Relaxed structures from a DFT study of the Σ33 (714)[11-2] symmetric tilt grain boundary in CsCl-type NiAl

They can include metastable forms and reference structures, such as a clean host or a free molecule. Learned potentials proposed many of the starting structures, and made any amorphous part.

One form of the boundary (68 Al and 68 Ni atoms), relaxed in r2SCAN:
136
Lattice="7.0148 0 0 0 9.498 0 0 0 24.7428" pbc="T T T"
Al 4.558 1.182 0.179
Ni 4.547 5.887 0.174
Al 5.732 3.768 0.529
Ni 5.716 8.502 0.56
Ni 6.884 1.569 0.855
Al 6.871 6.28 0.877
Ni 1.087 4.15 1.282
Al 1.009 8.944 1.259
Ni 2.155 6.794 1.647
Al 2.214 1.971 1.751
Ni 3.415 9.323 1.782
Al 3.385 4.653 1.983
Ni 4.57 2.564 2.225
Al 4.543 7.19 2.279
Ni 5.716 5.006 2.749
Al 5.679 0.293 2.761
Al 6.841 2.815 2.895
Ni 6.837 7.52 2.918
Al 1.017 5.483 3.463
Al 2.279 8.324 3.622
Ni 3.476 1.161 3.827
Ni 2.245 3.474 3.759
Ni 3.312 6.083 3.974
Ni 4.621 8.306 4.499
Al 1.253 1.426 4.621
Al 4.541 3.38 4.685
Ni 6.934 3.759 4.975
Al 5.755 6.025 5.031
Al 6.997 8.489 5.003
Ni 5.845 1.224 5.09
Al 3.626 0.501 6.005
Ni 3.685 5.198 6.089
Ni 2.568 2.75 6.201
Al 2.567 7.411 6.156
Al 1.324 4.935 6.449
Ni 1.293 0.079 6.676
Al 0.129 2.327 6.916
Ni 0.14 7.076 6.99
Ni 5.963 4.529 7.213
Al 5.907 9.244 7.279
Ni 4.822 1.927 7.591
Al 4.803 6.656 7.632
Al 3.639 4 8.048
Ni 3.578 8.751 8.064
Al 2.466 1.467 8.338
Ni 2.44 6.183 8.318
Ni 1.281 3.633 8.633
Al 1.271 8.344 8.738
Ni 0.116 1.033 9.02
Al 0.109 5.753 9.033
Al 5.981 3.188 9.373
Ni 5.928 7.928 9.383
Al 4.805 0.6 9.74
Ni 4.808 5.322 9.755
Ni 3.658 2.736 10.104
Al 3.62 7.464 10.133
Al 2.466 4.894 10.448
Ni 2.477 0.154 10.454
Al 1.302 2.318 10.785
Ni 1.274 7.038 10.807
Ni 0.124 4.474 11.145
Al 0.123 9.226 11.136
Ni 6.001 1.89 11.512
Al 5.96 6.618 11.518
Al 4.812 4.027 11.876
Ni 4.819 8.759 11.882
Al 3.653 1.466 12.182
Ni 3.652 6.175 12.246
Ni 2.468 3.611 12.545
Al 2.457 8.316 12.551
Ni 1.298 0.996 12.931
Al 1.283 5.73 12.9
Al 0.144 3.218 13.248
Ni 0.13 7.929 13.227
Al 6.006 0.554 13.631
Ni 5.928 5.348 13.653
Ni 4.859 2.704 14.018
Al 4.8 7.527 14.122
Ni 3.6 0.175 14.154
Al 3.63 4.845 14.354
Ni 2.445 6.934 14.597
Al 2.471 2.308 14.65
Ni 1.299 4.492 15.12
Al 1.336 9.205 15.133
Ni 0.178 1.978 15.289
Al 0.174 6.683 15.267
Al 5.997 4.015 15.834
Al 4.735 1.174 15.994
Ni 4.77 6.024 16.131
Ni 3.539 8.337 16.198
Ni 3.702 3.415 16.345
Ni 2.394 1.192 16.87
Al 5.762 8.072 16.992
Al 2.474 6.118 17.056
Ni 0.081 5.739 17.347
Al 0.018 1.009 17.374
Al 1.26 3.473 17.402
Ni 1.169 8.274 17.461
Al 3.389 8.997 18.376
Al 4.448 2.087 18.527
Ni 3.33 4.3 18.46
Ni 4.447 6.748 18.572
Al 5.69 4.563 18.82
Ni 5.722 9.419 19.048
Al 6.886 7.171 19.288
Ni 6.875 2.422 19.361
Ni 1.051 4.969 19.584
Al 1.107 0.254 19.651
Al 2.212 2.842 20.004
Ni 2.193 7.571 19.962
Ni 3.437 0.747 20.436
Al 3.375 5.498 20.42
Ni 4.575 3.315 20.69
Al 4.549 8.031 20.709
Ni 5.733 5.865 21.005
Al 5.744 1.154 21.109
Al 6.906 3.745 21.405
Ni 6.899 8.465 21.391
Al 1.033 6.31 21.744
Ni 1.087 1.57 21.754
Ni 2.206 4.176 22.127
Al 2.21 8.898 22.111
Al 3.395 2.034 22.504
Ni 3.357 6.762 22.475
Al 4.549 4.604 22.819
Ni 4.538 9.344 22.825
Ni 5.741 2.46 23.178
Al 5.712 7.18 23.157
Al 6.892 0.272 23.507
Ni 6.891 5.024 23.517
Al 1.055 2.88 23.89
Ni 1.014 7.608 23.883
Al 2.202 5.471 24.247
Ni 2.195 0.739 24.253
Ni 3.362 3.323 24.617
Al 3.362 8.032 24.554

One form of the boundary (66 Al and 66 Ni atoms), relaxed in r2SCAN:
132
Lattice="7.0148 0 0 0 9.498 0 0 0 23.9688" pbc="T T T"
Ni 5.42 5.097 0.002
Ni 6.513 7.616 0.248
Al 6.625 3.007 0.465
Ni 0.719 0.919 0.859
Al 0.73 5.576 0.858
Ni 1.98 3.456 1.131
Al 1.818 8.16 1.068
Al 3.048 1.188 1.33
Ni 3.105 5.96 1.343
Ni 4.211 8.423 1.5
Ni 5.415 1.657 2.018
Al 4.368 3.852 1.953
Al 5.452 6.33 2.102
Al 6.546 8.907 2.301
Ni 2.935 2.496 3.322
Al 1.785 4.75 3.294
Al 2.939 7.305 3.335
Al 0.474 2.144 3.373
Ni 1.725 9.482 3.358
Al 4.218 0.253 3.465
Ni 0.468 6.885 3.477
Ni 6.301 4.522 3.967
Ni 5.293 2.077 4.52
Ni 6.268 9.084 4.568
Al 5.227 6.697 4.707
Al 4.02 4.067 4.874
Ni 3.736 8.503 5.292
Al 2.811 1.342 5.368
Ni 1.645 3.567 5.446
Ni 2.744 6.098 5.371
Al 1.376 8.29 5.545
Ni 0.492 1.161 5.868
Al 0.428 5.698 5.859
Al 6.349 3.202 6.277
Al 5.161 0.526 6.6
Ni 6.197 7.743 6.606
Ni 5.139 5.263 6.73
Ni 4.049 2.719 7.012
Al 3.897 7.328 7.248
Ni 2.75 0.042 7.447
Al 2.776 4.808 7.387
Al 1.638 2.271 7.685
Ni 1.526 6.97 7.721
Ni 0.451 4.422 8.032
Al 0.419 9.181 8.071
Ni 6.303 1.832 8.43
Al 6.251 6.495 8.589
Al 5.137 3.972 8.842
Ni 5.113 8.732 8.877
Al 3.975 1.4 9.114
Ni 3.902 6.081 9.277
Ni 2.767 3.565 9.459
Al 2.746 8.257 9.558
Ni 1.606 0.955 9.792
Al 1.565 5.687 9.872
Al 0.448 3.137 10.156
Ni 0.416 7.828 10.249
Al 6.31 0.496 10.599
Ni 6.273 5.233 10.733
Ni 5.189 2.675 10.97
Al 5.098 7.403 10.993
Ni 3.977 0.111 11.221
Al 3.932 4.812 11.303
Al 2.809 2.286 11.495
Ni 2.712 6.917 11.691
Al 1.599 9.139 11.939
Ni 1.595 4.401 11.986
Ni 0.502 1.882 12.233
Al 0.39 6.491 12.449
Al 6.285 3.922 12.843
Ni 6.296 8.579 12.844
Al 5.197 1.338 13.052
Ni 5.034 6.042 13.115
Ni 3.91 3.538 13.328
Al 3.967 8.31 13.314
Ni 2.804 1.075 13.485
Al 2.646 5.646 13.938
Ni 1.6 7.841 14.002
Al 1.563 3.168 14.086
Al 0.469 0.591 14.285
Ni 5.289 0.016 15.343
Al 4.076 2.193 15.319
Al 5.23 4.748 15.278
Ni 4.079 7.002 15.307
Al 6.54 7.354 15.358
Al 2.796 9.245 15.449
Ni 6.547 2.614 15.461
Ni 0.714 4.976 15.952
Ni 1.722 7.421 16.504
Ni 0.747 0.414 16.552
Al 1.787 2.801 16.691
Al 2.995 5.431 16.858
Ni 3.279 0.995 17.276
Ni 4.271 3.4 17.355
Ni 5.37 5.931 17.43
Al 4.203 8.156 17.353
Al 5.638 1.208 17.53
Al 6.586 3.8 17.843
Ni 6.523 8.337 17.853
Al 0.666 6.296 18.262
Ni 0.818 1.755 18.59
Al 1.854 8.972 18.584
Ni 1.875 4.235 18.714
Ni 2.966 6.779 18.996
Al 3.117 2.17 19.233
Al 4.239 4.69 19.372
Ni 4.265 9.456 19.431
Ni 5.488 2.528 19.705
Al 5.376 7.227 19.669
Ni 6.564 5.076 20.016
Al 6.596 0.317 20.055
Ni 0.712 7.666 20.414
Al 0.764 3.003 20.573
Al 1.878 5.526 20.827
Ni 1.902 0.766 20.862
Al 3.04 8.098 21.098
Ni 3.113 3.417 21.262
Ni 4.248 5.933 21.444
Al 4.268 1.241 21.542
Ni 5.408 8.543 21.777
Al 5.449 3.811 21.856
Al 6.566 6.361 22.141
Ni 6.599 1.67 22.233
Al 0.704 9.002 22.584
Ni 0.742 4.265 22.717
Al 1.917 2.095 22.978
Ni 1.825 6.823 22.955
Ni 3.038 9.387 23.205
Al 3.083 4.686 23.287
Al 4.205 7.212 23.479
Ni 4.303 2.581 23.676
Al 5.416 0.359 23.923

One form of the boundary (66 Al and 66 Ni atoms), relaxed in r2SCAN:
132
Lattice="7.0148 0 0 0 9.498 0 0 0 23.9572" pbc="T T T"
Ni 2.433 8.608 0.017
Al 2.394 3.827 0.061
Al 3.557 6.426 0.443
Ni 3.563 1.691 0.484
Ni 4.712 4.279 0.896
Al 4.724 9.053 0.891
Al 5.884 2.12 1.23
Ni 5.873 6.873 1.217
Al 0.058 4.716 1.533
Ni 0.058 9.464 1.534
Al 1.243 7.314 1.849
Ni 1.263 2.554 1.854
Al 2.4 0.369 2.19
Ni 2.413 5.153 2.175
Al 3.571 3.009 2.63
Ni 3.559 7.734 2.617
Al 4.723 5.602 3.012
Ni 4.693 0.823 3.063
Ni 5.891 3.433 3.336
Al 5.88 8.149 3.332
Al 0.046 1.225 3.582
Ni 0.082 6.01 3.571
Al 1.248 3.892 3.98
Ni 1.254 8.586 3.984
Ni 2.369 1.661 4.249
Al 2.409 6.425 4.335
Ni 3.585 4.345 4.815
Al 3.579 9.046 4.798
Al 4.71 2.144 5.165
Ni 4.647 6.894 5.312
Al 5.88 4.738 5.414
Ni 5.928 9.464 5.397
Ni 0.073 2.491 5.558
Al 0.048 7.217 5.66
Al 1.338 0.434 6.135
Ni 1.337 5.175 6.163
Al 2.41 2.909 6.289
Ni 2.342 7.707 6.356
Al 5.893 1.286 7.506
Ni 4.525 3.441 7.543
Al 7.009 3.769 7.525
Ni 5.921 6.033 7.515
Al 4.582 8.239 7.511
Ni 7.005 8.584 7.508
Al 3.413 5.688 7.597
Ni 3.344 0.962 7.847
Ni 2.25 7.808 8.681
Al 2.287 3.037 8.799
Ni 1.239 5.281 8.898
Al 1.162 0.496 8.99
Al 6.959 7.293 9.399
Ni 6.953 2.553 9.505
Al 5.789 4.786 9.616
Ni 5.758 9.496 9.587
Ni 4.553 6.938 9.723
Al 4.587 2.19 9.862
Ni 3.493 4.44 10.243
Al 3.461 9.111 10.252
Al 2.313 6.511 10.719
Ni 2.26 1.724 10.803
Al 1.137 3.963 11.076
Ni 1.151 8.641 11.096
Al 6.939 1.277 11.464
Ni 6.994 6.081 11.475
Ni 5.774 3.489 11.706
Al 5.763 8.22 11.71
Ni 4.582 0.89 11.995
Al 4.62 5.671 12.04
Al 3.458 3.072 12.421
Ni 3.452 7.807 12.462
Al 2.291 0.445 12.869
Ni 2.303 5.219 12.874
Ni 1.142 2.625 13.196
Al 1.131 7.378 13.209
Ni 6.956 0.034 13.513
Al 6.957 4.782 13.512
Al 5.771 2.184 13.828
Ni 5.752 6.944 13.833
Ni 4.601 4.345 14.153
Al 4.614 9.129 14.168
Ni 3.455 1.764 14.596
Al 3.444 6.489 14.609
Al 2.292 3.896 14.991
Ni 2.322 8.675 15.041
Al 1.135 1.349 15.31
Ni 1.123 6.065 15.314
Ni 6.933 3.488 15.55
Al 6.968 8.273 15.561
Ni 5.761 0.912 15.962
Al 5.766 5.606 15.959
Ni 4.646 7.837 16.228
Al 4.606 3.073 16.313
Al 3.436 0.452 16.777
Ni 3.429 5.153 16.794
Al 2.305 7.354 17.144
Ni 2.368 2.604 17.291
Ni 1.087 0.034 17.375
Al 1.135 4.76 17.393
Ni 6.941 7.007 17.537
Al 6.967 2.281 17.639
Ni 5.677 4.323 18.141
Al 5.677 9.064 18.114
Ni 4.673 1.791 18.334
Al 4.605 6.589 18.268
Ni 0.01 0.914 19.487
Al 2.432 1.259 19.489
Ni 1.094 3.465 19.494
Al 0.006 5.729 19.503
Ni 2.49 6.057 19.521
Al 1.122 8.212 19.485
Al 3.602 3.81 19.575
Ni 3.671 8.536 19.826
Ni 4.765 1.69 20.659
Al 4.728 6.461 20.778
Ni 5.776 4.217 20.877
Al 5.853 9.002 20.968
Al 0.056 2.205 21.378
Ni 0.062 6.945 21.484
Ni 1.257 0.002 21.565
Al 1.225 4.712 21.595
Ni 2.462 2.56 21.702
Al 2.428 7.308 21.84
Al 3.554 0.387 22.23
Ni 3.521 5.058 22.222
Al 4.701 2.987 22.698
Ni 4.754 7.774 22.782
Ni 5.863 0.857 23.075
Al 5.877 5.535 23.054
Al 0.076 8.221 23.442
Ni 0.021 3.417 23.453
Al 1.252 1.278 23.688
Ni 1.241 6.009 23.685

The cleaved cell (66 Al and 66 Ni atoms), relaxed in r2SCAN:
132
Lattice="7.0148 0 0 0 9.498 0 0 0 36.9572" pbc="T T F"
Al 6.883 3.997 6.946
Ni 6.866 8.559 7.065
Al 5.801 1.271 7.201
Ni 5.803 6.065 7.375
Al 4.572 8.225 7.498
Ni 4.699 3.427 7.651
Al 3.493 5.623 7.813
Ni 3.54 0.905 8.014
Al 2.342 3.043 8.136
Ni 2.32 7.791 8.31
Al 1.184 0.46 8.469
Ni 1.192 5.204 8.56
Ni 0.023 2.611 8.955
Al 7.01 7.316 9.005
Ni 5.845 0.017 9.353
Al 5.813 4.768 9.363
Al 4.664 2.188 9.682
Ni 4.627 6.929 9.685
Ni 3.456 4.348 9.992
Al 3.467 9.092 10.006
Ni 2.277 1.768 10.34
Al 2.291 6.497 10.37
Al 1.135 3.932 10.709
Ni 1.119 8.679 10.721
Al 6.987 1.34 11.069
Ni 6.961 6.069 11.128
Al 5.804 8.231 11.44
Ni 5.798 3.488 11.454
Ni 4.638 0.897 11.756
Al 4.61 5.637 11.786
Al 3.451 3.048 12.121
Ni 3.455 7.801 12.109
Al 2.301 0.464 12.492
Ni 2.281 5.207 12.526
Ni 1.138 2.624 12.852
Al 1.132 7.384 12.86
Ni 6.987 0.062 13.176
Al 6.962 4.787 13.202
Al 5.789 2.187 13.54
Ni 5.775 6.939 13.548
Ni 4.594 4.339 13.89
Al 4.62 9.119 13.859
Ni 3.457 1.759 14.259
Al 3.438 6.498 14.265
Al 2.28 3.895 14.659
Ni 2.313 8.684 14.682
Al 1.137 1.353 14.989
Ni 1.119 6.076 14.992
Al 6.973 8.286 15.237
Ni 6.94 3.493 15.259
Ni 5.757 0.909 15.66
Al 5.776 5.607 15.656
Ni 4.642 7.83 15.908
Al 4.595 3.067 16.013
Ni 3.439 5.182 16.404
Al 3.426 0.449 16.451
Al 2.303 7.37 16.812
Ni 2.347 2.6 16.959
Ni 1.076 0.038 17.062
Al 1.152 4.774 17.083
Ni 6.947 7.015 17.221
Al 6.955 2.285 17.332
Ni 5.664 4.319 17.844
Al 5.664 9.056 17.798
Al 4.589 6.58 17.948
Ni 4.654 1.785 18.026
Ni 7.005 0.912 19.17
Al 2.415 1.264 19.17
Ni 1.085 3.475 19.175
Al 7.008 5.737 19.187
Ni 2.476 6.064 19.221
Al 1.114 8.215 19.169
Al 3.595 3.81 19.285
Ni 3.661 8.538 19.48
Ni 4.752 1.681 20.353
Al 4.716 6.47 20.462
Ni 5.782 4.226 20.582
Al 5.838 8.999 20.653
Al 0.048 2.205 21.054
Ni 1.249 0.007 21.248
Ni 0.059 6.952 21.17
Al 1.224 4.721 21.274
Ni 2.447 2.557 21.389
Al 2.423 7.321 21.542
Al 3.544 0.386 21.931
Ni 3.518 5.063 21.914
Al 4.684 2.981 22.377
Ni 4.753 7.776 22.478
Al 5.871 5.546 22.74
Ni 5.863 0.857 22.756
Ni 0.002 3.427 23.111
Al 0.081 8.229 23.133
Al 1.254 1.283 23.368
Ni 1.231 6.011 23.372
Al 2.376 3.823 23.695
Ni 2.441 8.613 23.707
Al 3.545 6.424 24.089
Ni 3.565 1.695 24.158
Ni 4.694 4.269 24.504
Al 4.731 9.063 24.536
Al 5.885 2.13 24.873
Ni 5.866 6.879 24.856
Ni 0.069 0.003 25.175
Al 0.036 4.721 25.175
Ni 1.235 2.56 25.474
Al 1.226 7.311 25.499
Ni 2.378 5.132 25.805
Al 2.398 0.403 25.883
Al 3.554 3 26.279
Ni 3.545 7.754 26.256
Al 4.715 5.577 26.609
Ni 4.695 0.847 26.673
Ni 5.879 3.429 26.976
Al 5.905 8.176 26.956
Ni 0.043 6.015 27.248
Al 0.086 1.262 27.271
Al 1.227 3.842 27.588
Ni 1.265 8.583 27.597
Al 2.417 6.387 27.947
Ni 2.449 1.673 28.021
Ni 3.618 4.29 28.419
Al 3.609 9.028 28.51
Ni 4.748 6.869 28.66
Al 4.771 2.127 28.85
Ni 5.968 9.482 28.949
Al 5.925 4.706 29.15
Ni 0.116 2.501 29.301
Al 7.002 7.3 29.459
Ni 1.217 5.137 29.579
Al 1.208 0.33 29.755
Ni 2.284 7.615 29.9
Al 2.295 3.072 30.011
